Relaxed surfaces of LiMgNiZn3 (R3m)

Miller indices refer to the conventional cell with roughly a = 5.0 Å, c = 12.2 Å. A slab's termination, or an adsorbate's site, needn't be the most stable one. Unless it was free, the lattice is the bulk crystal's, which may come from another functional.

A (10-11) slab (2 Li, 2 Mg, 2 Ni and 6 Zn atoms), relaxed in RPBE with the first 6 atoms held:
12
Lattice="5.0697 0 0 -2.4497 4.4385 0 0 0 21.156" pbc="T T F"
Li 1.37 2.184 6.057
Zn 3.801 0.749 6.397
Mg -1.161 3.678 7.097
Zn 0.089 1.449 8.55
Ni 2.625 1.443 8.545
Zn 1.394 3.66 8.55
Li -1.063 3.62 10.112
Zn 1.44 2.142 10.645
Mg 3.883 0.7 11.254
Ni 0.16 2.898 12.524
Zn 1.399 0.644 12.866
Zn 2.732 2.902 12.866

A (10-11) slab with H added as an adsorbate (1 H, 2 Li, 2 Mg, 2 Ni and 6 Zn atoms), relaxed in RPBE with the first 6 atoms held:
13
Lattice="5.0697 0 0 -2.4497 4.4385 0 0 0 21.156" pbc="T T F"
Zn 1.377 0.659 5.809
Zn 2.708 2.914 5.809
Ni 0.131 2.915 6.135
Mg 3.867 0.71 7.468
Zn 1.394 2.17 8.016
Li -1.084 3.632 8.55
Zn 0.05 1.427 10.032
Ni 2.551 1.428 10.11
Zn 1.378 3.667 10.182
Mg -1.185 3.675 11.543
Zn 3.806 0.827 12.238
Li 1.218 2.257 12.599
H -0.671 2.267 13.057

A (10-11) slab with H added as an adsorbate (1 H, 2 Li, 2 Mg, 2 Ni and 6 Zn atoms), relaxed in RPBE with the first 6 atoms held:
13
Lattice="5.0697 0 0 -2.4497 4.4385 0 0 0 21.156" pbc="T T F"
Zn 1.377 0.659 5.809
Zn 2.708 2.914 5.809
Ni 0.131 2.915 6.135
Mg 3.867 0.71 7.468
Zn 1.394 2.17 8.016
Li -1.084 3.632 8.55
Zn 1.366 3.713 10.035
Zn 0.056 1.496 10.124
Ni 2.572 1.471 10.196
Mg -1.211 3.712 11.537
Zn 3.724 0.786 12.267
Li 1.468 2.403 12.585
H 2.339 4.116 13.041

A (10-11) slab with H added as an adsorbate (1 H, 2 Li, 2 Mg, 2 Ni and 6 Zn atoms), relaxed in RPBE with the first 6 atoms held:
13
Lattice="5.0697 0 0 -2.4497 4.4385 0 0 0 21.156" pbc="T T F"
Zn 1.377 0.659 5.809
Zn 2.708 2.914 5.809
Ni 0.131 2.915 6.135
Mg 3.867 0.71 7.468
Zn 1.394 2.17 8.016
Li -1.084 3.632 8.55
Zn 0.044 1.471 10.077
Zn 1.353 3.689 10.077
Ni 2.574 1.473 10.204
Mg -1.211 3.707 11.544
Zn 3.736 0.787 12.262
Li 1.35 2.196 12.583
H 5.029 0.024 13.069

A (10-11) slab with H added as an adsorbate (1 H, 2 Li, 2 Mg, 2 Ni and 6 Zn atoms), relaxed in RPBE with the first 6 atoms held:
13
Lattice="5.0697 0 0 -2.4497 4.4385 0 0 0 21.156" pbc="T T F"
Li 1.37 2.184 6.057
Zn 3.801 0.749 6.397
Mg -1.161 3.678 7.097
Zn 0.089 1.449 8.55
Ni 2.625 1.443 8.545
Zn 1.394 3.66 8.55
Li -1.085 3.633 10.132
Zn 1.396 2.168 10.637
Mg 3.819 0.739 11.253
Ni 0.127 2.918 12.589
Zn 1.341 0.658 12.88
Zn 2.691 2.947 12.88
H 1.002 2.401 13.831
